Relaxed point defects in CeHf3O8 (P1)

Each is one defect in a periodic cell, named by the atoms that it adds and removes. Nearby atoms may have rearranged, and its site needn't be the most stable one. Unless it was free, the lattice is the bulk crystal's, which may come from another functional.

O in place of one Hf atom (Ce8Hf23O65, charge -4), loosely relaxed in r2SCAN:
96
Lattice="0.0699 0.2629 -10.6179 0.3277 -10.2151 -5.3058 -10.2731 0.1234 -5.3063" pbc="T T T"
Hf -9.742 -7.198 -18.794
Hf -7.505 -9.83 -18.445
O -8.864 -8.576 -17.55
O -8.824 -5.872 -17.507
O -6.879 -9.935 -16.47
Ce -10.005 -4.867 -15.986
Ce -4.858 -9.867 -15.921
Ce 0.377 -9.884 -15.891
Ce -9.768 -9.775 -15.872
O -5.171 -7.381 -15.839
O -6.086 -6.614 -14.98
O -8.575 -3.341 -14.81
O -3.15 -8.58 -14.63
O -3.345 -6.032 -14.598
O -8.696 -0.839 -14.61
O -8.502 -8.616 -14.512
O -8.726 -5.9 -14.419
O -5.906 -4.031 -14.077
O -0.582 -9.197 -13.969
O -5.731 -9.159 -13.913
Hf -4.69 -7.371 -13.57
Hf -10.087 -2.199 -13.567
Hf -4.899 -2.229 -13.597
Hf -9.854 -7.322 -13.482
Hf -7.5 -9.868 -13.202
Hf -2.288 -9.931 -13.189
Hf -7.617 -4.699 -13.222
Hf -2.439 -4.735 -13.212
O -6.61 -1.594 -12.702
O -1.174 -6.488 -12.467
O -6.287 -6.456 -12.441
O -9.025 -3.484 -12.248
O -3.859 -3.482 -12.245
O -8.885 -8.591 -12.072
O -3.73 -8.629 -12.143
O -9.142 -1.035 -12.072
O -8.749 -6.117 -11.96
O -3.631 -6.132 -12.032
O -3.885 -0.966 -12.027
O -1.56 -3.955 -11.469
O -6.624 -9.208 -11.378
O -1.431 -9.176 -11.414
O -6.739 -3.968 -11.435
Hf -7.674 -2.117 -10.951
Hf -7.527 -7.402 -10.852
Hf -2.39 -7.429 -10.879
Hf -2.575 -2.236 -10.911
Ce -10.085 -4.897 -10.659
Ce -4.986 -4.924 -10.653
Ce -4.81 -10.024 -10.582
O -5.771 -6.986 -9.908
O -0.733 -6.902 -9.854
O -5.955 -1.707 -9.95
O -0.892 -1.652 -9.929
O -8.652 -3.486 -9.498
O -3.46 -3.519 -9.491
O -8.452 -8.661 -9.403
O -3.333 -8.704 -9.414
O -8.448 -6.15 -9.353
O -3.376 -6.162 -9.292
O -8.711 -1.013 -9.263
O -3.577 -0.985 -9.287
O -5.957 -4.029 -8.797
O -0.797 -4.114 -8.744
O -0.687 -9.266 -8.63
O -5.829 -9.265 -8.383
Hf -10.096 -2.284 -8.263
Hf -4.94 -2.285 -8.248
Hf -4.753 -7.435 -8.146
Hf -2.347 -10.055 -7.887
Hf -7.63 -4.816 -7.918
Hf -2.476 -4.829 -7.927
O -6.149 -6.239 -7.355
O -1.49 -1.524 -7.301
O -6.556 -1.43 -7.262
O -1.148 -6.554 -7.115
O -3.674 -8.743 -6.863
O -3.9 -3.595 -6.947
O -9.041 -3.518 -6.918
O -3.555 -6.226 -6.725
O -3.885 -1.067 -6.677
O -9.038 -1.034 -6.724
O -1.584 -4.057 -6.168
O -6.735 -3.977 -6.2
O -1.472 -9.286 -6.093
Hf -7.766 -2.317 -5.616
Hf -2.576 -2.348 -5.597
Hf -2.42 -7.542 -5.518
Ce -5.065 -5.13 -5.441
O -6.057 -1.744 -4.627
O -0.915 -1.742 -4.607
O -0.711 -6.989 -4.526
O -3.519 -3.658 -4.2
O -3.604 -1.125 -3.98
O -0.837 -4.226 -3.409
O -1.461 -1.572 -1.925

O in place of one Hf atom (Ce8Hf23O65, charge +1, atomic moments summing to 0.9 μB), loosely relaxed in r2SCAN:
96
Lattice="0.0699 0.2629 -10.6179 0.3277 -10.2151 -5.3058 -10.2731 0.1234 -5.3063" pbc="T T T"
O -9.198 -8.578 -17.838
O -8.586 -5.967 -17.219
O -6.782 -8.988 -16.892
Hf -7.397 -7.197 -16.167
Hf -2.524 -7.424 -16.083
O -5.701 -6.723 -15.188
O -8.599 -8.487 -15.022
O -3.345 -8.641 -14.665
O -8.578 -3.446 -14.743
O -8.4 -6.063 -14.602
O -8.74 -0.969 -14.594
O -3.212 -6.098 -14.529
O -5.86 -9.096 -14.106
O -0.651 -8.784 -13.986
O -5.884 -3.97 -14.029
Hf -9.683 -7.424 -13.608
Hf -10.069 -2.168 -13.516
Hf -4.85 -2.196 -13.505
Hf -4.73 -7.357 -13.445
Hf -7.634 0.315 -13.366
O 0.238 -7.988 -13.298
Hf -7.598 -4.714 -13.216
Hf -2.376 -9.973 -13.119
Hf -2.387 -4.742 -13.067
O -6.296 -6.388 -12.485
O -6.437 -1.255 -12.444
O -8.704 -8.72 -12.287
O -3.693 -8.66 -12.154
O -9.024 -3.45 -12.186
O -3.82 -3.475 -12.164
O -1.244 -6.18 -12.078
O -8.772 -6.139 -12.091
O -3.698 -6.159 -11.988
O -3.826 -0.962 -11.992
O -8.943 -0.929 -12.024
O -6.375 -9.082 -11.546
O -1.399 -9.076 -11.461
O -6.705 -3.863 -11.493
O -1.408 -3.691 -11.498
Hf -7.513 -7.425 -10.874
Hf -7.741 -2.212 -10.88
Hf -2.526 -2.147 -10.851
Hf -2.369 -7.367 -10.808
Ce -9.893 -10.047 -10.701
Ce 0.195 -4.992 -10.694
Ce -5.016 -4.923 -10.652
Ce -5.22 0.25 -10.671
Ce -4.757 -10.056 -10.554
Ce -9.973 -4.857 -10.578
O -5.755 -6.953 -9.906
O -6.14 -1.588 -9.786
O -0.99 -1.411 -9.73
O -8.232 -8.917 -9.617
O -0.823 -6.764 -9.542
O -8.269 -6.051 -9.493
O -3.452 -3.48 -9.448
O -8.627 -3.449 -9.436
O -3.226 -8.676 -9.34
O -3.409 -6.107 -9.286
O -8.763 -0.965 -9.226
O -3.67 -0.988 -9.243
O -5.928 -4.098 -8.722
O -0.827 -4.021 -8.739
O -5.672 -9.307 -8.636
O -0.603 -9.339 -8.619
Hf -4.694 -7.453 -8.218
Hf -4.946 -2.32 -8.212
Hf -10.073 -2.364 -8.138
Hf -2.541 -4.72 -7.995
Hf -7.606 -4.966 -7.888
Hf -2.318 -10.052 -7.843
Hf -7.636 0.139 -7.835
O -6.223 -6.544 -7.168
O -6.461 -1.412 -7.116
O -1.337 -1.34 -7.121
O -8.98 -3.66 -6.893
O -3.876 -3.571 -6.897
O -3.799 -8.762 -6.798
O -0.987 -6.994 -6.836
O -3.518 -6.253 -6.725
O -3.8 -1.092 -6.663
O -8.952 -1.174 -6.645
O -6.625 -4.05 -6.155
O -1.561 -4.124 -6.193
O -1.597 -9.468 -5.964
Hf -7.723 -2.467 -5.511
Hf -2.549 -2.434 -5.538
O -0.581 -7.154 -5.397
Ce -4.909 -5.034 -5.319
Ce -0.048 0.061 -5.274
O -0.891 -1.899 -4.527
O -6.135 -1.713 -4.448
O -3.496 -3.651 -4.138
O -3.558 -1.146 -3.933
O -0.794 -4.327 -3.395
O -1.367 -1.498 -1.861

O in place of one Hf atom (Ce8Hf23O65, charge +3, atomic moments summing to 2.6 μB), loosely relaxed in r2SCAN:
96
Lattice="0.0699 0.2629 -10.6179 0.3277 -10.2151 -5.3058 -10.2731 0.1234 -5.3063" pbc="T T T"
Hf -9.793 -7.258 -18.862
O -5.892 -8.953 -18.376
O -8.702 -5.934 -17.399
O -8.999 -8.359 -17.31
O -6.48 -8.937 -17.173
Hf -7.585 -7.219 -16.226
Ce -4.934 -4.834 -15.946
O -5.839 -6.794 -15.213
O -8.333 -8.581 -14.782
O -3.278 -8.578 -14.773
O -8.601 -3.298 -14.775
O -8.497 -6.006 -14.656
O -3.411 -6.059 -14.59
O -8.859 -0.95 -14.211
O -5.75 -9.213 -14.07
O -0.652 -9.079 -14.008
O -5.881 -3.982 -14.032
Hf -4.723 -2.248 -13.604
Hf -4.753 -7.366 -13.533
Hf -9.885 -7.3 -13.528
Hf -7.455 -9.915 -13.21
Hf -2.29 -9.886 -13.209
Hf -2.379 -4.802 -13.233
Hf -7.571 -4.727 -13.22
O -8.166 -0.414 -13.201
O -6.305 -6.46 -12.512
O -1.139 -6.405 -12.456
O -8.842 -8.637 -12.275
O -3.752 -8.674 -12.219
O -3.804 -3.512 -12.228
O -8.933 -3.405 -12.203
O -6.24 -1.59 -12.238
O -8.795 -6.109 -12.06
O -3.622 -6.169 -12.016
O -3.738 -0.961 -12.031
O -8.747 -0.88 -12.022
O -1.489 -3.878 -11.567
O -6.563 -9.158 -11.43
O -1.514 -9.148 -11.401
O -6.761 -4.106 -11.374
Hf -7.563 -7.415 -10.896
Hf -2.409 -7.428 -10.856
Hf -2.497 -2.255 -10.897
Ce 0.199 -4.925 -10.757
Hf -7.652 -2.355 -10.769
Ce -4.937 -4.954 -10.667
Ce 0.338 -9.946 -10.628
Ce -10.082 -4.926 -10.641
Ce -4.999 0.241 -10.599
O -0.716 -6.865 -9.885
O -5.958 -1.718 -9.887
O -5.864 -6.981 -9.822
O -0.846 -1.71 -9.835
O -8.668 -8.609 -9.624
O -3.408 -3.526 -9.462
O -3.507 -8.724 -9.417
O -8.598 -3.555 -9.427
O -8.519 -6.159 -9.332
O -3.383 -6.177 -9.289
O -8.683 -1.033 -9.263
O -3.539 -1 -9.285
O -0.824 -4.27 -8.873
O -0.665 -9.208 -8.705
O -5.876 -4.134 -8.723
Hf -4.717 -7.361 -8.152
Hf -4.834 -2.365 -8.203
Hf -10.078 -2.29 -8.203
Hf -0.093 -2.591 -8.092
Hf -7.608 -4.858 -7.955
Hf -2.319 -10.022 -7.913
Hf -2.487 -4.895 -7.921
O -6.42 -1.427 -7.155
O -1.318 -1.262 -7.168
O -6.305 -6.506 -7.126
O -1.176 -6.504 -7.142
O -3.726 -8.752 -6.882
O -8.997 -3.587 -6.932
O -3.817 -3.638 -6.873
O -3.623 -6.246 -6.698
O -3.798 -1.123 -6.707
O -8.919 -1.084 -6.607
O -1.32 -3.773 -6.48
O -1.437 -9.203 -6.167
O -6.685 -4.044 -6.202
Hf -7.663 -2.435 -5.609
Hf -2.518 -2.333 -5.582
Hf -2.41 -7.537 -5.532
Ce -5.134 0.087 -5.419
Ce 0.278 -10.161 -5.329
O -0.868 -1.728 -4.564
O -0.819 -6.848 -4.504
O -6.159 -1.687 -4.388
O -3.445 -3.664 -4.2
O -3.55 -1.135 -4.013
O -0.83 -4.187 -3.481
O -1.338 -1.464 -1.865

O in place of one Hf atom (Ce8Hf23O65, charge -1, atomic moments summing to 0.9 μB), loosely relaxed in r2SCAN:
96
Lattice="0.0699 0.2629 -10.6179 0.3277 -10.2151 -5.3058 -10.2731 0.1234 -5.3063" pbc="T T T"
Hf -9.818 -7.234 -18.854
O -6.779 -9.49 -18.282
O -9.001 -8.32 -17.338
O -8.741 -5.881 -17.341
O -6.518 -9.002 -16.994
Hf -7.615 -7.224 -16.229
Ce -4.941 -4.791 -15.931
O -5.855 -6.784 -15.224
O -8.359 -8.591 -14.799
O -3.272 -8.595 -14.798
O -8.765 -0.955 -14.764
O -8.529 -3.434 -14.727
O -8.533 -6.072 -14.624
O -3.413 -6.067 -14.571
O -5.747 -9.186 -14.071
O -0.635 -9.101 -13.978
O -5.887 -4.016 -13.986
Hf -9.91 -7.367 -13.539
Hf -4.745 -7.378 -13.549
Hf -4.832 -2.223 -13.513
Hf -9.933 -2.122 -13.528
Hf -7.467 -9.894 -13.26
Hf -2.257 -9.945 -13.197
Hf -7.597 -4.768 -13.21
Hf -2.4 -4.793 -13.212
O -6.312 -6.486 -12.527
O -1.185 -6.454 -12.482
O -8.824 -8.643 -12.287
O -6.255 -1.54 -12.265
O -3.73 -8.694 -12.249
O -8.978 -3.511 -12.211
O -3.82 -3.521 -12.201
O -8.806 -6.153 -12.029
O -3.646 -6.181 -11.993
O -8.955 -1.072 -11.99
O -3.704 -0.97 -11.979
O -1.544 -3.954 -11.458
O -1.492 -9.175 -11.411
O -6.567 -9.142 -11.448
O -6.76 -4.086 -11.392
Hf -2.4 -7.451 -10.879
Hf -7.561 -7.418 -10.894
Hf -7.665 -2.252 -10.913
Hf -2.508 -2.273 -10.856
Ce -10.183 0.251 -10.765
Ce -10.066 -4.891 -10.613
Ce -4.947 -4.93 -10.641
Ce 0.202 -4.876 -10.62
Ce -5.027 0.156 -10.595
O -0.75 -6.819 -9.874
O -5.851 -6.919 -9.847
O -0.954 -1.619 -9.8
O -6.053 -1.661 -9.741
O -8.694 -8.532 -9.634
O -3.465 -8.698 -9.455
O -8.591 -3.503 -9.402
O -3.442 -3.531 -9.442
O -3.385 -6.161 -9.256
O -8.524 -6.114 -9.285
O -8.682 -0.991 -9.318
O -3.583 -1.026 -9.246
O -0.654 -9.254 -8.738
O -5.903 -4.137 -8.682
O -0.764 -4.083 -8.705
O -5.999 -9.218 -8.533
Hf -4.695 -7.376 -8.158
Hf -10.037 -2.272 -8.224
Hf -4.899 -2.345 -8.175
Hf -2.285 -10.055 -7.903
Hf -7.646 -4.802 -7.903
Hf -2.424 -4.848 -7.896
O -6.341 -6.562 -7.164
O -1.194 -6.58 -7.2
O -1.322 -1.382 -7.167
O -6.429 -1.392 -7.091
O -3.763 -8.802 -6.921
O -3.852 -3.633 -6.88
O -9.04 -3.543 -6.847
O -8.935 -1.059 -6.775
O -3.645 -6.268 -6.687
O -3.794 -1.135 -6.679
O -1.418 -9.219 -6.173
O -6.723 -4.054 -6.14
O -1.557 -4.078 -6.147
Hf -2.408 -7.562 -5.557
Hf -2.535 -2.385 -5.542
Hf -7.744 -2.326 -5.539
Ce -5.15 0.062 -5.408
Ce -10.236 0.114 -5.297
O -0.825 -6.865 -4.525
O -6.061 -1.77 -4.478
O -0.892 -1.791 -4.547
O -3.473 -3.678 -4.149
O -3.574 -1.134 -3.961
O -0.805 -4.22 -3.365
O -1.343 -1.523 -1.864

O in place of one Hf atom (Ce8Hf23O65, charge -3, atomic moments summing to 0.9 μB), loosely relaxed in r2SCAN:
96
Lattice="0.0699 0.2629 -10.6179 0.3277 -10.2151 -5.3058 -10.2731 0.1234 -5.3063" pbc="T T T"
Hf -9.753 -7.198 -18.792
Hf -7.543 -9.79 -18.52
O -8.86 -8.578 -17.549
O -8.831 -5.876 -17.508
Ce -9.991 -4.874 -15.975
Ce -4.743 -9.862 -15.867
Ce 0.355 -9.891 -15.911
Ce -9.788 -9.792 -15.881
O -5.192 -7.41 -15.873
O -6.067 -6.635 -14.975
O -8.569 -3.343 -14.791
O -3.144 -8.578 -14.621
O -3.36 -6.037 -14.593
O -8.71 -0.842 -14.624
O -8.488 -8.641 -14.54
O -8.716 -5.912 -14.425
O -5.918 -3.981 -14.06
O -0.578 -9.201 -13.973
O -5.722 -9.171 -13.938
Hf -10.086 -2.207 -13.562
Hf -4.824 -2.237 -13.612
Hf -4.693 -7.362 -13.549
Hf -9.851 -7.33 -13.496
Hf -7.501 -9.87 -13.204
Hf -2.275 -9.932 -13.176
Hf -2.418 -4.764 -13.202
Hf -7.617 -4.708 -13.226
O -6.604 -1.429 -12.647
O -1.185 -6.493 -12.469
O -6.29 -6.433 -12.448
O -9.02 -3.484 -12.234
O -3.84 -3.492 -12.245
O -8.885 -8.596 -12.086
O -3.734 -8.636 -12.142
O -9.128 -1.035 -12.076
O -8.753 -6.118 -11.961
O -3.638 -6.141 -12.023
O -3.879 -0.978 -12.028
O -1.55 -3.969 -11.46
O -6.72 -3.906 -11.466
O -6.611 -9.181 -11.403
O -1.431 -9.174 -11.409
O -7.165 0.235 -11.248
Hf -7.532 -7.396 -10.858
Hf -2.398 -7.431 -10.868
Hf -2.557 -2.256 -10.906
Hf -7.718 -2.145 -10.895
Ce -4.994 -4.913 -10.653
Ce -4.821 -10.032 -10.585
O -5.784 -6.95 -9.912
O -0.738 -6.899 -9.853
O -5.97 -1.678 -9.933
O -0.888 -1.662 -9.924
O -8.654 -3.498 -9.489
O -3.462 -3.523 -9.485
O -8.467 -8.664 -9.423
O -3.335 -8.71 -9.413
O -8.463 -6.157 -9.353
O -3.385 -6.166 -9.293
O -8.703 -1.023 -9.269
O -3.563 -0.992 -9.28
O -5.97 -4.019 -8.802
O -0.794 -4.121 -8.734
O -0.684 -9.27 -8.636
O -5.853 -9.239 -8.451
Hf -10.1 -2.289 -8.25
Hf -4.767 -7.434 -8.151
Hf -4.946 -2.29 -8.238
Hf -2.344 -10.045 -7.894
Hf -7.639 -4.823 -7.914
Hf -2.48 -4.835 -7.931
O -6.148 -6.228 -7.359
O -1.48 -1.517 -7.29
O -6.545 -1.423 -7.226
O -1.145 -6.569 -7.116
O -3.695 -8.755 -6.865
O -3.906 -3.603 -6.941
O -9.041 -3.518 -6.906
O -3.561 -6.228 -6.727
O -3.882 -1.073 -6.673
O -9.035 -1.032 -6.728
O -1.592 -4.069 -6.165
O -6.732 -3.977 -6.197
O -1.49 -9.281 -6.1
Hf -2.57 -2.355 -5.605
Hf -7.767 -2.321 -5.612
Hf -2.423 -7.528 -5.527
Ce -5.082 -5.147 -5.44
Ce 0.179 -5.032 -5.354
O -0.91 -1.751 -4.605
O -6.084 -1.74 -4.561
O -0.728 -6.981 -4.518
O -3.524 -3.652 -4.193
O -3.59 -1.13 -3.984
O -0.838 -4.226 -3.404
O -1.455 -1.568 -1.918

Ce in place of one O atom (Ce9Hf24O63, charge +6), loosely relaxed in r2SCAN:
96
Lattice="0.0699 0.2629 -10.6179 0.3277 -10.2151 -5.3058 -10.2731 0.1234 -5.3063" pbc="T T T"
O -8.902 -7.671 -17.119
O -6.657 -9.05 -17.006
Hf -7.375 -7.652 -15.592
O -5.727 -6.592 -15.187
O -3.306 -8.579 -14.838
O -8.528 -8.907 -14.688
O -8.572 -3.439 -14.697
O -3.325 -6.024 -14.585
O -8.74 -0.863 -14.592
O -8.518 -6.203 -14.526
O -5.997 -8.863 -14.309
O -0.681 -9.194 -14.226
O -5.915 -3.937 -14.001
Hf -4.616 -7.327 -13.57
Hf -4.724 -2.3 -13.507
Hf -10.062 -2.184 -13.488
Hf -0.073 -7.472 -13.358
Hf -2.273 -9.979 -13.258
Hf -7.252 -0.329 -13.294
Hf -7.618 -4.725 -13.2
Hf -2.432 -4.703 -13.197
O -6.262 -6.42 -12.573
O -8.759 -8.749 -12.338
O -3.638 -8.717 -12.272
O -1.188 -6.204 -12.335
O -6.223 -1.544 -12.167
O -9.023 -3.478 -12.142
O -3.814 -3.528 -12.143
O -8.802 -6.17 -11.964
O -3.655 -6.177 -12.023
O -8.782 -0.98 -12.019
O -3.702 -0.993 -11.981
O -1.15 -8.772 -11.835
O -6.379 -9.162 -11.735
O -1.428 -3.812 -11.503
O -6.758 -4.042 -11.397
Hf -7.425 -7.534 -11.328
Hf -2.373 -7.389 -10.921
Hf -2.51 -2.265 -10.793
Ce -4.97 -4.928 -10.654
Hf -7.726 -2.328 -10.741
Ce -5.074 0.247 -10.66
Ce 0.177 -4.949 -10.575
O -6.023 -6.907 -9.809
O -0.785 -6.761 -9.779
O -0.945 -1.571 -9.754
O -8.628 -8.394 -9.706
O -3.282 -8.684 -9.546
O -6.326 -1.281 -9.523
O -8.634 -3.604 -9.393
O -3.459 -3.512 -9.422
O -3.367 -6.137 -9.349
O -8.875 -1.172 -9.291
O -3.66 -0.994 -9.285
O -0.745 -9.238 -8.908
O -0.791 -4.059 -8.769
O -5.973 -3.898 -8.836
O -5.752 -9.302 -8.725
O -8.876 -6.077 -8.415
Hf -4.402 -7.527 -8.318
Hf -10.158 -2.348 -8.153
Hf -4.869 -2.306 -8.172
Ce -7.39 -7.764 -8.132
Hf 0.227 -7.563 -8.126
Hf -7.641 -0.002 -8.042
Hf -2.243 -10.145 -7.919
Hf -2.442 -4.824 -7.889
Hf -7.584 -4.582 -7.878
O -6.314 -6.275 -7.172
O -1.18 -6.455 -7.12
O -1.243 -1.268 -7.071
O -3.649 -8.844 -6.951
O -3.872 -3.618 -6.879
O -6.361 -1.429 -6.95
O -3.649 -6.307 -6.768
O -9.062 -3.639 -6.788
O -8.89 -1.158 -6.718
O -3.722 -1.113 -6.696
O -1.225 -9.007 -6.395
O -1.502 -3.98 -6.211
O -6.674 -3.93 -6.149
Hf -2.414 -7.538 -5.601
Hf -7.773 -2.387 -5.486
Hf -2.544 -2.394 -5.535
Ce -5.104 0.07 -5.391
Ce -0.015 0.078 -5.374
Ce 0.145 -5.087 -5.275
Ce -4.978 -5.031 -5.34
O -0.873 -6.889 -4.444
O -1.051 -1.655 -4.422
O -6.283 -1.62 -4.181
O -3.481 -3.65 -4.118
O -3.661 -1.139 -3.983
O -0.892 -4.154 -3.457
O -1.297 -1.398 -1.772
Ce -0.003 0 -0.128

Hf in place of one O atom (Ce8Hf25O63, charge +6), loosely relaxed in r2SCAN:
96
Lattice="0.0699 0.2629 -10.6179 0.3277 -10.2151 -5.3058 -10.2731 0.1234 -5.3063" pbc="T T T"
O -8.82 -7.57 -17.212
O -6.727 -8.939 -17.114
Hf -7.363 -7.6 -15.621
O -5.804 -6.496 -15.043
O -3.347 -8.576 -14.854
O -8.555 -8.839 -14.693
O -8.568 -3.482 -14.73
O -3.332 -6.039 -14.581
O -8.774 -0.942 -14.606
O -8.535 -6.2 -14.506
O -6.023 -8.856 -14.362
O -0.706 -9.188 -14.248
O -5.937 -3.889 -14.025
Hf -4.628 -7.332 -13.543
Hf -4.743 -2.286 -13.497
Hf -10.079 -2.216 -13.486
Hf -0.012 -7.488 -13.404
Hf -7.318 -0.267 -13.352
Hf -2.262 -10 -13.256
Hf -7.594 -4.739 -13.196
Hf -2.417 -4.718 -13.199
O -6.24 -6.404 -12.443
O -1.145 -6.221 -12.361
O -8.764 -8.764 -12.277
O -3.613 -8.733 -12.278
O -9.005 -3.495 -12.166
O -3.82 -3.542 -12.157
O -6.239 -1.445 -12.207
O -3.626 -6.192 -12.017
O -8.796 -0.97 -12.025
O -3.701 -1.01 -11.97
O -8.786 -6.194 -11.935
O -6.347 -9.079 -11.75
O -1.109 -8.785 -11.833
O -1.421 -3.817 -11.517
O -6.712 -3.971 -11.432
Hf -7.446 -7.533 -11.188
Hf -2.351 -7.412 -10.923
Hf -7.716 -2.308 -10.759
Hf -2.518 -2.288 -10.794
Ce -4.979 -4.945 -10.659
Ce -5.087 0.235 -10.674
Ce 0.183 -4.969 -10.588
O -0.782 -6.774 -9.78
O -0.976 -1.576 -9.737
O -3.331 -8.677 -9.558
O -6.157 -6.819 -9.643
O -6.302 -1.315 -9.558
O -8.525 -8.554 -9.522
O -8.612 -3.605 -9.409
O -3.459 -3.521 -9.428
O -3.39 -6.148 -9.344
O -8.861 -1.143 -9.28
O -3.671 -0.994 -9.276
O -0.762 -9.236 -8.901
O -5.89 -9.156 -8.752
O -0.799 -4.075 -8.785
O -5.953 -3.924 -8.837
O -8.746 -6.182 -8.548
Hf -4.449 -7.522 -8.302
Hf -10.136 -2.367 -8.154
Hf -4.88 -2.308 -8.168
Hf -7.377 -7.749 -8.059
Hf 0.254 -7.57 -8.131
Hf -7.673 0.057 -8.011
Hf -2.446 -4.841 -7.898
Hf -7.552 -4.647 -7.914
O -1.174 -6.469 -7.128
O -6.368 -6.37 -7.057
O -1.245 -1.275 -7.07
O -3.677 -8.865 -6.965
O -6.36 -1.362 -6.971
O -3.861 -3.63 -6.885
O -3.654 -6.32 -6.756
O -9.031 -3.698 -6.821
O -8.887 -1.188 -6.711
O -3.726 -1.126 -6.682
O -1.249 -9.046 -6.369
O -1.487 -3.973 -6.234
O -6.617 -3.901 -6.212
Hf -2.412 -7.557 -5.598
Hf -7.763 -2.423 -5.498
Hf -2.549 -2.409 -5.532
Ce -5.105 0.081 -5.4
Ce -0.019 0.063 -5.358
Ce 0.151 -5.084 -5.294
Ce -4.975 -5.037 -5.339
O -0.852 -6.898 -4.47
O -1.041 -1.676 -4.421
O -6.301 -1.56 -4.203
O -3.485 -3.651 -4.119
O -3.674 -1.135 -3.97
O -0.875 -4.172 -3.468
Hf -2.567 0.056 -2.597
O -1.286 -1.414 -1.777
Ce -0.008 -0.034 -0.105
